Relaxed structures from a DFT study of Al on Ga's site at the coherent twin boundary on (111) in GaSb (F-43m)

They can include metastable forms and reference structures, such as a clean host or a free molecule. Learned potentials proposed many of the starting structures, and made any amorphous part.

A guest at one site (AlGa119Sb120), relaxed in r2SCAN:
240
Lattice="13.009 -7.5107 0 0 15.0215 0 0 0 35.4334" pbc="T T T"
Sb 6.504 -3.755 2.64
Sb 10.839 -3.754 2.637
Sb 0 0 2.641
Sb 4.337 0 2.641
Sb 8.673 0 2.64
Sb 2.168 3.755 2.641
Sb 6.507 3.756 2.637
Sb 10.841 3.756 2.64
Sb 0 7.511 2.64
Sb 4.337 7.511 2.64
Sb 8.673 7.511 2.64
Sb 2.168 11.264 2.637
Ga 8.673 -5.007 3.524
Ga 13.006 -5.005 3.521
Ga 6.505 -1.252 3.524
Ga 10.841 -1.251 3.524
Ga 4.341 2.506 3.52
Ga 8.674 2.504 3.524
Ga 2.169 6.259 3.524
Ga 6.505 6.26 3.524
Ga 10.842 6.259 3.525
Ga 0 10.015 3.524
Ga 4.337 10.014 3.524
Ga 2.169 13.766 3.521
Sb 8.67 -5.006 6.177
Sb 13 -5.002 6.174
Sb 6.504 -1.252 6.178
Sb 10.838 -1.249 6.177
Sb 4.346 2.509 6.174
Sb 8.676 2.504 6.178
Sb 2.168 6.258 6.178
Sb 6.507 6.261 6.177
Sb 10.841 6.259 6.178
Sb -0.001 10.011 6.177
Sb 4.337 10.011 6.177
Sb 2.168 13.759 6.174
Ga 10.836 -6.257 7.066
Ga 8.673 -2.503 7.067
Ga 13.006 -2.499 7.066
Al 2.169 1.252 7.069
Ga 6.51 1.253 7.066
Ga 10.842 1.252 7.067
Ga 4.341 5.011 7.066
Ga 8.674 5.008 7.067
Ga 2.169 8.762 7.067
Ga 6.505 8.763 7.067
Ga -0.001 12.513 7.067
Ga 4.338 12.513 7.066
Sb 10.84 -6.258 9.739
Sb 8.672 -2.504 9.739
Sb 13.008 -2.505 9.739
Sb 6.504 1.252 9.739
Sb 10.84 1.251 9.739
Sb 4.336 5.006 9.739
Sb 8.672 5.007 9.739
Sb 2.167 8.762 9.739
Sb 6.504 8.762 9.739
Sb 0 12.517 9.74
Sb 4.335 12.517 9.739
Sb 2.167 1.252 9.752
Ga 8.671 -5.008 10.628
Ga 13.005 -5.007 10.634
Ga 6.503 -1.252 10.626
Ga 10.839 -1.253 10.628
Ga 4.337 2.504 10.633
Ga 8.671 2.503 10.628
Ga 2.167 6.258 10.626
Ga 6.503 6.258 10.628
Ga 10.84 6.259 10.627
Ga -0.001 10.013 10.628
Ga 4.335 10.014 10.628
Ga 2.167 13.767 10.633
Sb 8.672 -5.007 13.28
Sb 13.007 -5.006 13.284
Sb 6.504 -1.252 13.279
Sb 10.84 -1.252 13.28
Sb 4.338 2.505 13.284
Sb 8.673 2.504 13.28
Sb 2.168 6.259 13.279
Sb 6.505 6.259 13.28
Sb 10.841 6.259 13.279
Sb 0 10.014 13.28
Sb 4.336 10.014 13.28
Sb 2.168 13.768 13.284
Ga 6.504 -3.755 14.163
Ga 10.839 -3.755 14.165
Ga -0.001 0 14.164
Ga 4.336 0 14.164
Ga 8.672 0 14.163
Ga 2.168 3.756 14.164
Ga 6.505 3.756 14.165
Ga 10.841 3.755 14.163
Ga -0.001 7.51 14.163
Ga 4.336 7.51 14.163
Ga 8.673 7.511 14.163
Ga 2.167 11.264 14.165
Sb 6.504 -3.755 16.818
Sb 10.84 -3.755 16.82
Sb 0 0 16.819
Sb 4.337 0 16.819
Sb 8.673 0 16.818
Sb 2.168 3.756 16.819
Sb 6.505 3.756 16.82
Sb 10.841 3.756 16.818
Sb 0 7.511 16.818
Sb 4.336 7.511 16.818
Sb 8.673 7.511 16.818
Sb 2.168 11.265 16.82
Ga 10.84 -6.259 17.703
Ga 4.336 -2.504 17.703
Ga 8.672 -2.504 17.703
Ga 2.168 1.251 17.703
Ga 6.504 1.252 17.703
Ga 10.84 1.251 17.702
Ga -0.001 5.007 17.703
Ga 4.336 5.007 17.703
Ga 8.673 5.007 17.703
Ga 2.168 8.762 17.703
Ga 6.504 8.762 17.702
Ga -0.001 12.517 17.703
Sb 10.841 -6.259 20.358
Sb 4.337 -2.504 20.358
Sb 8.672 -2.503 20.358
Sb 2.168 1.252 20.358
Sb 6.505 1.252 20.358
Sb 10.841 1.252 20.357
Sb 0 5.007 20.358
Sb 4.337 5.007 20.358
Sb 8.673 5.007 20.358
Sb 2.168 8.762 20.358
Sb 6.505 8.762 20.357
Sb 0 12.518 20.358
Ga 8.672 -5.007 21.242
Ga 2.168 -1.252 21.242
Ga 6.504 -1.252 21.242
Ga 10.84 -1.252 21.242
Ga 0 2.503 21.242
Ga 4.336 2.503 21.242
Ga 8.672 2.503 21.242
Ga 2.168 6.258 21.242
Ga 6.504 6.259 21.242
Ga 10.841 6.259 21.242
Ga 0 10.014 21.242
Ga 4.336 10.014 21.242
Sb 8.673 -5.007 23.895
Sb 2.169 -1.252 23.895
Sb 6.505 -1.252 23.895
Sb 10.841 -1.252 23.895
Sb 0 2.504 23.895
Sb 4.337 2.504 23.895
Sb 8.673 2.504 23.895
Sb 2.169 6.259 23.895
Sb 6.505 6.259 23.895
Sb 10.841 6.259 23.895
Sb 0 10.014 23.895
Sb 4.337 10.014 23.895
Ga 6.504 -3.756 24.783
Ga 10.841 -3.756 24.783
Ga 0 0 24.784
Ga 4.336 0 24.783
Ga 8.672 0 24.783
Ga 2.168 3.755 24.783
Ga 6.504 3.755 24.783
Ga 10.841 3.755 24.783
Ga 0 7.51 24.783
Ga 4.336 7.51 24.783
Ga 8.672 7.51 24.783
Ga 2.168 11.266 24.783
Sb 6.506 -3.755 27.455
Sb 10.842 -3.755 27.456
Sb 0.001 0 27.456
Sb 4.337 0 27.455
Sb 8.674 0 27.455
Sb 2.169 3.755 27.455
Sb 6.506 3.756 27.456
Sb 10.842 3.756 27.456
Sb 0.001 7.511 27.456
Sb 4.337 7.511 27.455
Sb 8.674 7.511 27.456
Sb 2.169 11.266 27.456
Ga 8.674 -5.007 28.344
Ga 2.17 -1.251 28.344
Ga 6.506 -1.251 28.343
Ga 10.843 -1.251 28.344
Ga 0.002 2.504 28.344
Ga 4.338 2.504 28.344
Ga 8.674 2.504 28.344
Ga 2.17 6.259 28.343
Ga 6.506 6.26 28.344
Ga 10.843 6.26 28.343
Ga 0.002 10.015 28.344
Ga 4.338 10.015 28.343
Sb 8.673 -5.007 30.995
Sb 2.169 -1.252 30.995
Sb 6.505 -1.252 30.995
Sb 10.841 -1.252 30.995
Sb 0 2.503 30.996
Sb 4.337 2.503 30.995
Sb 8.673 2.503 30.995
Sb 2.169 6.259 30.995
Sb 6.505 6.259 30.995
Sb 10.841 6.259 30.995
Sb 0 10.014 30.995
Sb 4.337 10.014 30.995
Ga 10.842 -6.259 31.879
Ga 4.337 -2.503 31.879
Ga 8.673 -2.503 31.878
Ga 2.169 1.252 31.879
Ga 6.505 1.252 31.879
Ga 10.842 1.252 31.879
Ga 0.001 5.007 31.879
Ga 4.337 5.007 31.879
Ga 8.674 5.008 31.878
Ga 2.169 8.762 31.878
Ga 6.505 8.763 31.879
Ga 0.001 12.518 31.879
Sb 10.841 -6.259 34.534
Sb 4.337 -2.504 34.533
Sb 8.672 -2.503 34.533
Sb 2.169 1.252 34.534
Sb 6.505 1.252 34.534
Sb 10.841 1.252 34.534
Sb 0 5.007 34.534
Sb 4.337 5.007 34.534
Sb 8.674 5.008 34.533
Sb 2.168 8.762 34.533
Sb 6.505 8.762 34.534
Sb 0 12.518 34.534
Ga 6.505 -3.755 35.418
Ga 10.841 -3.754 35.416
Ga 0.001 0 35.419
Ga 4.337 0 35.419
Ga 8.673 0.001 35.418
Ga 2.169 3.756 35.419
Ga 6.506 3.756 35.416
Ga 10.842 3.756 35.418
Ga 0.001 7.511 35.418
Ga 4.337 7.511 35.418
Ga 8.674 7.511 35.418
Ga 2.169 11.265 35.416

A guest at one site (AlGa119Sb120), relaxed in r2SCAN:
240
Lattice="13.009 -7.5107 0 0 15.0215 0 0 0 35.4334" pbc="T T T"
Sb 6.504 -3.756 2.64
Sb 10.84 -3.755 2.64
Sb 0 0 2.64
Sb 4.336 0 2.64
Sb 8.672 0 2.64
Sb 2.168 3.755 2.64
Sb 6.504 3.755 2.64
Sb 10.841 3.756 2.64
Sb -0.001 7.511 2.639
Sb 4.336 7.511 2.64
Sb 8.673 7.511 2.64
Sb 2.168 11.266 2.64
Ga 8.673 -5.007 3.524
Ga 2.169 -1.252 3.523
Ga 6.505 -1.252 3.523
Ga 10.841 -1.251 3.524
Ga 0 2.504 3.523
Ga 4.337 2.504 3.525
Ga 8.673 2.504 3.523
Ga 2.168 6.259 3.523
Ga 6.505 6.259 3.523
Ga 10.841 6.259 3.524
Ga 0 10.015 3.524
Ga 4.337 10.015 3.524
Sb 8.672 -5.007 6.177
Sb 13.007 -5.007 6.176
Sb 6.504 -1.253 6.176
Sb 10.841 -1.252 6.178
Sb 4.336 2.503 6.178
Sb 8.674 2.504 6.176
Sb 2.166 6.26 6.176
Sb 6.506 6.26 6.176
Sb 10.84 6.259 6.178
Sb 0 10.014 6.177
Sb 4.336 10.014 6.178
Sb 2.168 13.768 6.176
Ga 10.841 -6.259 7.067
Ga 4.337 -2.504 7.067
Ga 8.673 -2.504 7.066
Ga 2.165 1.25 7.063
Ga 6.508 1.25 7.062
Ga 10.842 1.252 7.067
Ga 0 5.007 7.067
Ga 4.337 5.011 7.062
Ga 8.673 5.007 7.067
Ga 2.168 8.763 7.067
Ga 6.505 8.763 7.067
Ga 0 12.518 7.066
Sb 4.336 -2.503 9.739
Sb 8.674 -2.507 9.739
Sb 2.156 1.245 9.734
Sb 6.515 1.245 9.734
Sb 10.844 1.25 9.739
Sb 0 5.007 9.739
Sb 4.336 5.02 9.733
Sb 8.671 5.007 9.739
Sb 13.006 5.004 9.739
Sb 2.166 8.765 9.739
Sb 6.505 8.766 9.739
Sb 10.837 8.761 9.739
Ga 13.002 -5.009 10.627
Ga 6.507 -1.257 10.627
Ga 10.84 -1.253 10.627
Al 4.335 2.503 10.622
Ga 8.677 2.502 10.627
Ga 2.166 6.264 10.627
Ga 6.505 6.264 10.627
Ga 10.839 6.258 10.627
Ga -0.001 10.013 10.628
Ga 4.335 10.015 10.627
Ga 8.671 10.013 10.628
Ga 2.163 13.765 10.627
Sb 8.673 -5.007 13.28
Sb 2.168 -1.252 13.279
Sb 6.505 -1.252 13.279
Sb 10.841 -1.252 13.279
Sb 0 2.503 13.279
Sb 4.337 2.504 13.289
Sb 8.672 2.503 13.279
Sb 2.169 6.259 13.279
Sb 6.504 6.259 13.279
Sb 10.84 6.259 13.279
Sb 0 10.014 13.28
Sb 4.336 10.015 13.279
Ga 6.504 -3.755 14.163
Ga 10.841 -3.756 14.163
Ga -0.001 -0.001 14.163
Ga 4.336 -0.002 14.168
Ga 8.673 -0.001 14.163
Ga 2.167 3.755 14.168
Ga 6.505 3.756 14.168
Ga 10.84 3.755 14.163
Ga 0 7.51 14.163
Ga 4.336 7.511 14.163
Ga 8.672 7.51 14.163
Ga 2.168 11.266 14.163
Sb 6.505 -3.756 16.818
Sb 10.841 -3.755 16.818
Sb 0 0 16.818
Sb 4.336 -0.002 16.821
Sb 8.673 0 16.818
Sb 2.167 3.756 16.821
Sb 6.506 3.756 16.821
Sb 10.841 3.755 16.818
Sb 0 7.511 16.818
Sb 4.336 7.511 16.818
Sb 8.673 7.511 16.818
Sb 2.168 11.266 16.818
Ga 10.84 -6.259 17.703
Ga 8.672 -2.504 17.703
Ga 13.007 -2.503 17.704
Ga 2.168 1.251 17.703
Ga 6.504 1.251 17.703
Ga 10.84 1.251 17.703
Ga 4.336 5.007 17.703
Ga 8.673 5.007 17.705
Ga 2.168 8.762 17.703
Ga 6.504 8.762 17.703
Ga 0 12.517 17.703
Ga 4.336 12.516 17.705
Sb 10.841 -6.259 20.358
Sb 4.337 -2.504 20.359
Sb 8.673 -2.504 20.358
Sb 2.168 1.251 20.358
Sb 6.505 1.252 20.358
Sb 10.841 1.252 20.358
Sb 0 5.007 20.359
Sb 4.337 5.007 20.358
Sb 8.673 5.007 20.359
Sb 2.168 8.762 20.358
Sb 6.505 8.762 20.358
Sb 0 12.518 20.358
Ga 8.672 -5.008 21.242
Ga 2.168 -1.252 21.242
Ga 6.504 -1.252 21.242
Ga 10.84 -1.252 21.242
Ga 0 2.503 21.242
Ga 4.336 2.503 21.241
Ga 8.672 2.503 21.242
Ga 2.168 6.259 21.242
Ga 6.504 6.259 21.242
Ga 10.841 6.259 21.242
Ga 0 10.014 21.242
Ga 4.336 10.013 21.242
Sb 8.673 -5.007 23.895
Sb 2.168 -1.252 23.895
Sb 6.505 -1.252 23.895
Sb 10.841 -1.252 23.895
Sb 0 2.503 23.895
Sb 4.337 2.504 23.895
Sb 8.673 2.503 23.895
Sb 2.169 6.259 23.895
Sb 6.505 6.259 23.895
Sb 10.841 6.259 23.895
Sb 0 10.014 23.895
Sb 4.337 10.014 23.895
Ga 6.504 -3.756 24.784
Ga 10.84 -3.756 24.784
Ga 0 0 24.784
Ga 4.336 0 24.784
Ga 8.672 0 24.784
Ga 2.168 3.755 24.784
Ga 6.504 3.755 24.784
Ga 10.841 3.755 24.784
Ga 0 7.51 24.784
Ga 4.336 7.51 24.784
Ga 8.672 7.51 24.784
Ga 2.168 11.266 24.784
Sb 6.505 -3.755 27.456
Sb 10.842 -3.755 27.456
Sb 0.001 0 27.456
Sb 4.337 0 27.456
Sb 8.673 0 27.456
Sb 2.169 3.756 27.456
Sb 6.505 3.756 27.456
Sb 10.842 3.756 27.456
Sb 0.001 7.511 27.456
Sb 4.337 7.511 27.456
Sb 8.673 7.511 27.456
Sb 2.169 11.266 27.456
Ga 8.674 -5.006 28.344
Ga 2.17 -1.251 28.344
Ga 6.506 -1.251 28.344
Ga 10.842 -1.251 28.344
Ga 0.002 2.504 28.344
Ga 4.338 2.504 28.344
Ga 8.674 2.504 28.344
Ga 2.17 6.26 28.344
Ga 6.506 6.26 28.344
Ga 10.842 6.26 28.344
Ga 0.001 10.015 28.344
Ga 4.338 10.015 28.344
Sb 8.673 -5.007 30.996
Sb 2.168 -1.252 30.996
Sb 6.504 -1.252 30.996
Sb 10.841 -1.252 30.996
Sb 0 2.504 30.996
Sb 4.336 2.504 30.996
Sb 8.673 2.504 30.996
Sb 2.168 6.259 30.996
Sb 6.504 6.259 30.996
Sb 10.841 6.259 30.996
Sb 0 10.014 30.996
Sb 4.336 10.014 30.996
Ga 10.841 -6.259 31.879
Ga 4.337 -2.503 31.879
Ga 8.673 -2.503 31.879
Ga 2.169 1.252 31.879
Ga 6.505 1.252 31.879
Ga 10.841 1.252 31.879
Ga 0.001 5.007 31.879
Ga 4.337 5.007 31.879
Ga 8.673 5.007 31.879
Ga 2.169 8.763 31.879
Ga 6.505 8.763 31.879
Ga 0.001 12.518 31.879
Sb 10.841 -6.259 34.534
Sb 4.336 -2.504 34.534
Sb 8.672 -2.503 34.534
Sb 2.168 1.252 34.534
Sb 6.504 1.252 34.534
Sb 10.841 1.252 34.534
Sb 0 5.007 34.534
Sb 4.336 5.007 34.534
Sb 8.673 5.007 34.534
Sb 2.168 8.762 34.534
Sb 6.504 8.762 34.534
Sb 0 12.518 34.534
Ga 6.505 -3.755 35.418
Ga 10.841 -3.755 35.418
Ga 0 0 35.419
Ga 4.337 0 35.419
Ga 8.673 0 35.418
Ga 2.169 3.756 35.419
Ga 6.505 3.756 35.419
Ga 10.841 3.756 35.418
Ga 0 7.511 35.418
Ga 4.337 7.511 35.418
Ga 8.673 7.511 35.418
Ga 2.169 11.266 35.418

A guest at one site (AlGa119Sb120), relaxed in r2SCAN:
240
Lattice="13.009 -7.5107 0 0 15.0215 0 0 0 35.4334" pbc="T T T"
Sb 10.838 -3.755 2.64
Sb 0.001 0 2.64
Sb 4.336 -0.012 2.636
Sb 8.672 0 2.64
Sb 13.007 0.002 2.64
Sb 2.158 3.761 2.636
Sb 6.515 3.761 2.636
Sb 10.844 3.756 2.64
Sb 4.336 7.51 2.64
Sb 8.675 7.513 2.64
Sb 2.168 11.263 2.64
Sb 6.506 11.263 2.64
Ga 8.673 -5.007 3.525
Ga 13.005 -5.006 3.524
Ga 6.507 -1.257 3.524
Ga 10.841 -1.251 3.525
Al 4.337 2.504 3.525
Ga 8.678 2.505 3.524
Ga 2.165 6.263 3.524
Ga 6.509 6.263 3.524
Ga 10.842 6.26 3.525
Ga 0.001 10.015 3.525
Ga 4.337 10.014 3.525
Ga 2.167 13.765 3.524
Sb 8.673 -5.007 6.178
Sb 2.169 -1.252 6.178
Sb 6.504 -1.252 6.178
Sb 10.841 -1.252 6.178
Sb 0 2.504 6.178
Sb 4.336 2.504 6.191
Sb 8.672 2.504 6.178
Sb 2.168 6.259 6.178
Sb 6.505 6.259 6.178
Sb 10.841 6.259 6.178
Sb 0 10.014 6.178
Sb 4.336 10.014 6.178
Ga 10.842 -6.258 7.067
Ga 4.337 -2.504 7.067
Ga 8.673 -2.503 7.067
Ga 2.167 1.251 7.072
Ga 6.507 1.251 7.072
Ga 10.841 1.252 7.067
Ga 0 5.008 7.067
Ga 4.337 5.01 7.072
Ga 8.674 5.008 7.067
Ga 2.169 8.762 7.067
Ga 6.505 8.762 7.067
Ga 0.001 12.518 7.067
Sb 10.84 -6.259 9.739
Sb 4.335 -2.504 9.739
Sb 8.672 -2.504 9.739
Sb 2.166 1.25 9.743
Sb 6.505 1.25 9.743
Sb 10.84 1.251 9.739
Sb -0.001 5.007 9.739
Sb 4.336 5.009 9.743
Sb 8.672 5.007 9.739
Sb 2.167 8.762 9.739
Sb 6.504 8.762 9.739
Sb -0.001 12.517 9.739
Ga 13.006 -5.008 10.629
Ga 6.503 -1.254 10.629
Ga 10.839 -1.253 10.627
Ga 4.335 2.503 10.627
Ga 8.672 2.503 10.629
Ga 13.008 2.503 10.627
Ga 2.166 6.259 10.629
Ga 6.504 6.259 10.629
Ga 10.84 6.258 10.627
Ga 4.335 10.013 10.627
Ga 8.671 10.013 10.627
Ga 2.166 13.768 10.629
Sb 8.673 -5.007 13.279
Sb 2.168 -1.252 13.28
Sb 6.504 -1.252 13.28
Sb 10.841 -1.252 13.279
Sb 0 2.504 13.28
Sb 4.336 2.504 13.279
Sb 8.673 2.504 13.28
Sb 2.168 6.259 13.28
Sb 6.505 6.259 13.28
Sb 10.841 6.259 13.279
Sb 0 10.014 13.279
Sb 4.336 10.014 13.279
Ga 6.504 -3.756 14.163
Ga 10.84 -3.755 14.163
Ga -0.001 0 14.163
Ga 4.336 0 14.163
Ga 8.672 0 14.163
Ga 2.168 3.755 14.163
Ga 6.504 3.755 14.163
Ga 10.841 3.755 14.163
Ga -0.001 7.511 14.163
Ga 4.336 7.51 14.163
Ga 8.673 7.511 14.163
Ga 2.168 11.265 14.163
Sb 6.505 -3.756 16.818
Sb 10.841 -3.755 16.818
Sb 0 0 16.818
Sb 4.336 0 16.818
Sb 8.673 0 16.818
Sb 2.168 3.755 16.818
Sb 6.505 3.755 16.818
Sb 10.841 3.755 16.818
Sb 0 7.511 16.818
Sb 4.336 7.511 16.818
Sb 8.673 7.511 16.818
Sb 2.168 11.266 16.818
Ga 10.84 -6.259 17.702
Ga 4.336 -2.504 17.702
Ga 8.672 -2.504 17.702
Ga 2.168 1.251 17.702
Ga 6.504 1.251 17.702
Ga 10.84 1.251 17.702
Ga -0.001 5.007 17.702
Ga 4.336 5.007 17.702
Ga 8.672 5.007 17.702
Ga 2.168 8.762 17.702
Ga 6.504 8.762 17.702
Ga 0 12.518 17.702
Sb 10.841 -6.259 20.357
Sb 4.337 -2.504 20.357
Sb 8.673 -2.504 20.357
Sb 2.168 1.252 20.357
Sb 6.505 1.252 20.357
Sb 10.841 1.252 20.357
Sb 0 5.007 20.357
Sb 4.337 5.007 20.357
Sb 8.673 5.007 20.357
Sb 2.168 8.762 20.357
Sb 6.505 8.762 20.357
Sb 0 12.518 20.357
Ga 8.672 -5.008 21.241
Ga 2.168 -1.252 21.241
Ga 6.504 -1.252 21.241
Ga 10.84 -1.252 21.241
Ga 0 2.503 21.241
Ga 4.336 2.503 21.241
Ga 8.672 2.503 21.241
Ga 2.168 6.258 21.241
Ga 6.504 6.258 21.241
Ga 10.841 6.259 21.241
Ga 0 10.014 21.241
Ga 4.336 10.014 21.241
Sb 8.673 -5.007 23.894
Sb 2.169 -1.252 23.894
Sb 6.505 -1.252 23.894
Sb 10.841 -1.252 23.894
Sb 0 2.504 23.894
Sb 4.337 2.504 23.894
Sb 8.673 2.504 23.894
Sb 2.169 6.259 23.894
Sb 6.505 6.259 23.894
Sb 10.841 6.259 23.894
Sb 0 10.014 23.894
Sb 4.337 10.014 23.894
Ga 6.504 -3.756 24.783
Ga 10.841 -3.756 24.783
Ga 0 0 24.782
Ga 4.336 0 24.783
Ga 8.672 0 24.782
Ga 2.168 3.755 24.783
Ga 6.504 3.755 24.783
Ga 10.841 3.755 24.783
Ga 0 7.51 24.783
Ga 4.336 7.51 24.782
Ga 8.673 7.51 24.783
Ga 2.168 11.266 24.783
Sb 6.506 -3.755 27.455
Sb 10.842 -3.755 27.455
Sb 0.001 0.001 27.454
Sb 4.337 0 27.455
Sb 8.673 0.001 27.454
Sb 2.169 3.756 27.455
Sb 6.506 3.756 27.455
Sb 10.842 3.756 27.455
Sb 0.001 7.511 27.455
Sb 4.337 7.511 27.454
Sb 8.674 7.511 27.455
Sb 2.169 11.267 27.455
Ga 8.674 -5.006 28.343
Ga 2.17 -1.251 28.343
Ga 6.506 -1.251 28.343
Ga 10.842 -1.251 28.342
Ga 0.002 2.504 28.343
Ga 4.338 2.504 28.344
Ga 8.674 2.504 28.343
Ga 2.17 6.26 28.343
Ga 6.506 6.26 28.343
Ga 10.843 6.26 28.342
Ga 0.002 10.015 28.343
Ga 4.338 10.015 28.342
Sb 8.673 -5.007 30.995
Sb 2.169 -1.252 30.995
Sb 6.505 -1.252 30.995
Sb 10.84 -1.251 30.994
Sb 0 2.504 30.995
Sb 4.337 2.504 30.995
Sb 8.673 2.504 30.995
Sb 2.169 6.259 30.995
Sb 6.505 6.259 30.995
Sb 10.842 6.259 30.994
Sb 0 10.014 30.995
Sb 4.337 10.013 30.994
Ga 10.842 -6.258 31.878
Ga 4.337 -2.504 31.877
Ga 8.673 -2.503 31.879
Ga 2.169 1.252 31.879
Ga 6.505 1.252 31.879
Ga 10.842 1.252 31.879
Ga 0 5.008 31.876
Ga 4.337 5.008 31.879
Ga 8.675 5.008 31.877
Ga 2.169 8.763 31.879
Ga 6.506 8.763 31.879
Ga 0.001 12.518 31.879
Sb 10.841 -6.259 34.533
Sb 8.673 -2.504 34.534
Sb 13.007 -2.502 34.53
Sb 2.169 1.252 34.534
Sb 6.505 1.252 34.534
Sb 10.841 1.252 34.533
Sb 4.337 5.007 34.534
Sb 8.675 5.008 34.53
Sb 2.168 8.762 34.533
Sb 6.505 8.762 34.533
Sb 0 12.518 34.534
Sb 4.337 12.516 34.53
Ga 6.505 -3.755 35.418
Ga 10.841 -3.755 35.418
Ga 0.001 0 35.418
Ga 4.337 -0.004 35.415
Ga 8.674 0 35.418
Ga 2.165 3.758 35.415
Ga 6.509 3.758 35.415
Ga 10.842 3.756 35.418
Ga 0.001 7.511 35.418
Ga 4.337 7.511 35.418
Ga 8.674 7.511 35.418
Ga 2.169 11.266 35.418
